Relaxed surfaces of In3ScTi2Se10 (C2/m)

Miller indices refer to the conventional cell with roughly a = 6.6 Å, b = 19.1 Å, c = 6.8 Å, beta = 110.0°. A slab's termination, or an adsorbate's site, needn't be the most stable one. Unless it was free, the lattice is the bulk crystal's, which may come from another functional.

A (010) slab (6 In, 2 Sc, 20 Se and 4 Ti atoms), relaxed in r2SCAN+rVV10 with the first 13 atoms held:
32
Lattice="6.5656 0 0 -2.3896 6.2641 0 0 0 31.9151" pbc="T T F"
In 3.283 0 13.009
Se 1.03 1.662 13.009
Sc -1.195 3.132 13.009
Se 3.146 4.603 13.009
In 0 0 14.915
Se 4.314 1.534 14.98
Se -0.138 4.731 14.98
Se 1.204 1.512 16.935
Se 2.972 4.752 16.935
Ti 3.283 0 17.057
Ti 0 0 18.447
Se 4.486 1.512 18.569
Se -0.31 4.752 18.569
Se 4.632 1.244 7.172
Se -0.456 5.02 7.172
Ti 0 0 7.893
Ti 3.283 0 8.779
Se 1.273 1.562 9.188
Se 2.903 4.702 9.188
Se 4.33 1.527 11.021
Se -0.154 4.737 11.021
In 0 0 11.173
In 3.283 0 20.541
Se 1.053 1.494 20.58
Se 3.123 4.77 20.58
Se 4.378 1.747 22.417
Se -0.202 4.517 22.417
In 0 0 22.606
Sc 2.088 3.132 22.625
In 3.283 0 24.067
Se 1.219 1.448 24.58
Se 2.957 4.816 24.58

A (131) slab (12 In, 4 Sc, 40 Se and 8 Ti atoms), relaxed in r2SCAN+rVV10 with the first 26 atoms held:
64
Lattice="10.9286 0 0 -2.8586 11.0378 0 0 0 28.6978" pbc="T T F"
In 2.69 2.6 12.09
Se 5.414 2.673 12.094
Se -0.034 2.638 12.152
In 0 0 12.732
Sc 5.464 0 12.732
Se 8.13 0.036 12.672
Se -0.06 11.002 12.792
Se 8.104 8.399 13.312
Se 2.656 8.365 13.37
In 5.38 8.438 13.374
Ti 2.69 5.635 13.896
Se 0.12 5.764 13.918
Se 5.26 5.716 13.998
Se 8.358 3.397 14.699
Se 2.57 3.349 14.78
Ti 0 3.478 14.802
Se 0.034 0.749 15.327
In 8.239 0.675 15.323
Se 5.515 0.714 15.386
Se -0.108 9.149 15.905
In 2.69 9.113 15.966
Se 5.488 9.077 16.026
Sc 8.154 9.113 15.966
Se 2.724 6.475 16.546
Se 8.205 6.44 16.604
In 0 6.513 16.608
Se 0.37 8.883 7.624
Se 8.08 7.183 8.362
Se 0.018 4.622 8.612
Se 8.362 1.997 8.776
Ti -0.447 7.026 8.754
Se 5.449 4.416 8.966
In 8.179 4.576 9.104
Se 2.59 1.904 9.336
In 5.776 1.891 9.616
Sc -0.03 2.086 9.637
In -0.084 10.303 9.944
Se 8.079 10.349 10.111
Se 2.639 10.402 10.086
Se 5.46 7.637 10.648
Ti 7.973 7.567 10.89
Se -0.383 7.647 11.044
Se 2.776 5.302 11.463
Ti 5.358 5.317 11.478
Se 7.934 5.254 11.717
Se 5.684 3.86 16.981
Se -0.086 3.811 17.235
Ti 8.26 3.796 17.219
Se 3.073 1.466 17.654
Ti 5.646 1.546 17.808
Se 8.159 1.476 18.05
Se 8.121 9.749 18.611
Se 2.68 9.801 18.587
In -0.085 9.848 18.753
Sc 2.72 7.027 19.061
In 7.842 7.222 19.082
Se 0.1 7.209 19.361
In 5.439 4.537 19.594
Se 8.17 4.698 19.732
Ti 3.137 2.088 19.944
Se 5.257 7.116 19.921
Se 2.672 4.491 20.086
Se 5.538 1.93 20.335
Se 2.32 0.23 21.074

A (151) slab (12 In, 4 Sc, 40 Se and 8 Ti atoms), relaxed in r2SCAN+rVV10 with the first 16 atoms held:
64
Lattice="10.9286 0 0 2.5214 13.3597 0 0 0 25.7064" pbc="T T F"
Ti 2.69 5.186 12.794
Se 11.048 5.305 12.846
Se 5.26 5.239 12.913
Se 2.656 7.961 12.944
Se 8.104 8.009 12.896
Se 5.272 10.759 12.922
In 8.239 0.028 12.978
Se 0.034 0.098 13
Se 5.515 0.05 13.048
Se 8.358 2.82 13.031
In 5.38 8.031 12.966
Sc 2.606 10.71 12.972
In 8.07 10.71 12.972
Se 10.868 10.66 13.022
Se 2.57 2.754 13.098
Ti 10.929 2.874 13.151
Se 3.776 11.815 6.472
Se 10.873 5.921 7.024
Se 8.594 2.326 7.066
In 7.961 5.598 7.322
Se 2.121 2.732 7.439
Se 5.306 0.138 7.467
Se 10.82 10.671 7.48
Se 2.482 8.164 7.618
In 2.68 0.197 7.674
Se 8.296 8.282 7.706
Se 5.267 5 7.777
Ti 2.285 10.459 7.812
In 6.199 2.579 7.995
Sc 10.571 3.575 8
Ti 10.863 8.127 8.005
In 2.746 2.865 10.147
Se 5.5 7.948 10.141
Ti 8.04 7.851 10.103
Sc 5.392 0.024 10.173
Se 8.135 0.018 10.203
Se 8.036 5.414 10.155
Se 2.708 10.848 10.174
Se 2.697 0.128 10.334
Se 2.801 5.519 10.311
Ti 5.454 5.485 10.342
Se 7.957 10.668 10.29
In 10.662 10.668 10.259
In 10.854 0.118 10.4
Se 10.667 7.939 10.398
Se 10.828 2.74 10.458
Se 5.501 2.671 10.558
Ti 8.153 2.811 15.399
Sc 8.204 7.962 15.482
In 2.275 8.116 15.539
Ti 5.728 0.434 15.633
Se 10.795 2.609 15.6
Se 5.72 2.808 15.552
In 10.909 5.35 15.567
Se 2.654 5.507 15.552
In 5.448 10.649 15.581
Se 8.211 10.648 15.666
Se 2.7 10.669 15.724
Se 5.544 8.004 15.809
Se 8.159 0.287 15.888
Se 8.253 5.22 16.012
Se 5.647 13.305 16.105
Se 10.705 7.844 16.433
Se 4.71 0.042 17.81

A (10-1) slab (12 In, 4 Sc, 40 Se and 8 Ti atoms), relaxed in r2SCAN+rVV10 with the first 32 atoms held:
64
Lattice="7.5285 0 0 0 18.9702 0 0 0 23.4201" pbc="T T F"
Se 5.603 5.559 10.181
Se 5.603 13.411 10.181
In 0 0 10.344
Sc 3.764 0 10.344
Se 5.681 1.971 10.337
Ti 0 4.047 10.344
In 0 7.579 10.344
Se 1.954 9.485 10.28
In 0 11.391 10.344
Ti 0 14.923 10.344
Se 5.681 17 10.337
Se 1.848 1.971 10.352
Se 5.575 9.485 10.409
Se 1.848 17 10.352
Se 1.925 5.559 10.507
Se 1.925 13.411 10.507
Se 7.424 3.926 12.913
Se 7.424 15.045 12.913
Se 3.775 0 13.011
Se 7.396 0 13.14
In 1.821 1.906 13.076
Ti 1.821 5.438 13.076
Se 3.669 7.514 13.083
Se 7.501 7.514 13.068
In 1.821 9.485 13.076
Sc 5.585 9.485 13.076
Se 3.669 11.456 13.083
Se 7.501 11.456 13.068
Ti 1.821 13.532 13.076
In 1.821 17.065 13.076
Se 3.746 3.926 13.239
Se 3.746 15.045 13.239
Se 4.399 3.999 6.762
Se 4.399 14.972 6.762
Se 3.872 7.49 7.308
Se 3.872 11.481 7.308
Se 7.262 0 7.386
Se 0.007 7.64 7.478
Se 0.007 11.331 7.478
Se 3.394 0 7.714
In 5.349 1.795 7.693
Sc 2.253 9.485 7.701
In 5.56 9.485 7.679
In 5.349 17.175 7.693
Ti 5.938 5.566 7.775
Ti 5.938 13.404 7.775
Se 0.267 4.07 7.87
Se 0.267 14.9 7.87
Se 1.554 5.415 15.55
Se 1.554 13.555 15.55
Ti 3.411 3.919 15.645
Ti 3.411 15.051 15.645
In 3.789 0 15.741
Sc 7.096 0 15.719
In 4 7.69 15.727
Se 5.955 9.485 15.706
In 4 11.28 15.727
Se 1.814 1.845 15.942
Se 1.814 17.125 15.942
Se 2.087 9.485 16.034
Se 5.477 1.995 16.112
Se 5.477 16.975 16.112
Se 4.951 5.486 16.658
Se 4.951 13.484 16.658

A (001) slab (12 In, 4 Sc, 40 Se and 8 Ti atoms), relaxed in r2SCAN+rVV10:
64
Lattice="10.0371 0 0 4.2947 12.4089 0 0 0 27.4283" pbc="T T F"
Sc 12.841 8.183 8.091
Se 13.604 10.41 8.787
Se 1.494 4.038 8.856
Se 10.555 7.84 8.941
Se 4.43 6.533 8.955
Se 10.004 11.77 9.013
Se 2.236 0.237 9.095
Se 8.487 1.568 9.126
Se 5.249 3.017 9.107
Se 7.301 9.168 9.073
Se 7.791 5.533 9.174
In 9.393 3.718 10.449
In 2.905 2.433 10.518
In 2.099 6.017 10.478
Ti 8.151 11.294 10.502
Ti 6.372 1.405 10.558
In 5.088 8.764 10.585
In 11.394 10.025 10.625
In 0.051 0.077 10.666
Ti 5.977 4.846 10.747
Ti 8.293 7.59 10.665
Se 4.464 0.692 12.097
Se 3.703 4.615 12.105
Se 9.997 5.893 12.076
Se 12.91 8.32 12.069
Se 9.168 9.488 12.067
Se 0.784 2.195 12.239
Se 7.043 3.25 12.178
Se 6.48 6.944 12.156
Se 5.799 10.791 12.182
Se 12.165 12.073 12.181
Sc 11.501 4.309 13.725
Sc 3.612 10.358 13.703
Se 10.034 0.064 15.19
Se 2.949 2.594 15.248
Se 9.314 3.876 15.246
Se 6.355 1.567 15.331
Se 8.634 7.723 15.272
Se 11.41 10.052 15.324
Se 8.07 11.417 15.25
Se 5.945 5.179 15.361
Se 2.203 6.347 15.359
Se 5.116 8.774 15.352
Ti 9.136 9.821 16.681
In 10.767 2.181 16.762
In 3.72 4.642 16.804
In 10.026 5.903 16.843
Ti 6.82 7.077 16.764
Ti 4.446 0.854 16.87
Ti 6.962 3.373 16.926
In 13.014 8.65 16.95
In 12.209 12.234 16.911
In 5.721 10.949 16.979
Se 2.332 0.69 18.303
Se 8.583 2.021 18.333
Se 7.322 9.134 18.254
Se 9.864 11.65 18.321
Se 5.11 2.897 18.415
Se 7.812 5.499 18.356
Se 4.559 6.828 18.488
Se 10.683 8.134 18.474
Se 1.509 4.257 18.642
Se 13.619 10.629 18.572
Sc 2.273 6.484 19.337

A (021) slab (6 In, 2 Sc, 20 Se and 4 Ti atoms), relaxed in r2SCAN+rVV10 with the first 13 atoms held:
32
Lattice="6.5656 0 0 0.8932 11.3669 0 0 0 24.6459" pbc="T T F"
Sc 1.195 6.189 10.257
Se 2.252 8.714 10.505
Ti 3.283 11.292 10.64
Se 3.593 2.02 11.069
Se 5.536 6.999 11.484
In 6.566 9.505 11.821
Se 0.31 0.657 11.969
Se 2.252 5.425 12.677
In 3.283 7.915 12.871
Se 4.314 10.404 13.064
Se 5.362 3.806 13.773
In 6.566 6.325 13.921
Se 1.03 8.83 14.257
Se 4.899 2.202 7.561
Se 6.544 6.913 8.08
Se 2.869 5.244 8.303
In 5.394 4.698 8.426
Se 1.28 0.424 8.468
In 2.419 2.778 8.817
Se 5.388 10.376 9.463
Ti 5.638 1.176 9.746
Se 6.752 3.617 10.417
Se 2.151 2.433 14.505
Ti 3.142 4.568 15.144
Se 4.362 7.129 15.318
Sc 5.324 9.764 15.37
Se 6.05 0.681 15.711
Ti 6.473 3.11 15.682
Se 1.169 5.248 16.405
In 3.662 1.471 16.495
Se 4.517 3.839 17.238
Se 3.741 10.581 17.22

A (111) slab (9 In, 3 Sc, 30 Se and 6 Ti atoms), relaxed in r2SCAN+rVV10:
48
Lattice="10.0371 0 0 -2.9289 10.5288 0 0 0 25.2739" pbc="T T F"
Se 4.447 9.161 6.634
Se 2.219 5.777 7.451
Se 3.48 1.377 7.692
In 2.271 8.273 7.797
Se -0.391 8.232 7.867
Se 6.956 2.06 8.142
Ti 4.601 10.303 8.666
Se 0.535 3.159 8.85
Sc 0.213 5.812 9.007
In -0.979 10.393 9.137
Ti 4.867 1.737 9.607
Se 4.399 4.194 9.64
Se 2.794 9.677 10.053
Se 6.61 10.214 10.117
In 8.427 2.798 10.333
Se 7.774 5.392 10.38
In 2.047 3.506 11.048
Se 1.447 6.214 11.263
Se 2.997 0.899 11.374
Ti 5.428 4.432 11.849
Se 6.278 2.111 11.851
Se 4.944 7.026 11.941
Sc 0.683 0.277 12.637
Se -0.121 2.787 12.618
In -0.782 5.542 12.637
Se -1.442 8.297 12.656
Se 3.53 4.057 13.333
Ti 3.046 6.651 13.425
Se 2.196 8.973 13.423
Se 5.477 10.184 13.9
Se 7.027 4.87 14.011
In 6.427 7.577 14.226
Se 0.7 5.692 14.894
In 0.047 8.286 14.94
Se 1.864 0.869 15.157
Se 5.68 1.407 15.221
Se 4.075 6.89 15.634
Ti 3.607 9.347 15.667
In 9.453 0.69 16.137
Sc 8.261 5.272 16.267
Se -2.098 7.925 16.424
Ti 3.873 0.781 16.607
Se 1.518 9.024 17.132
Se 8.865 2.852 17.407
In 6.203 2.811 17.477
Se 4.994 9.707 17.582
Se 6.255 5.307 17.823
Se 4.027 1.922 18.64
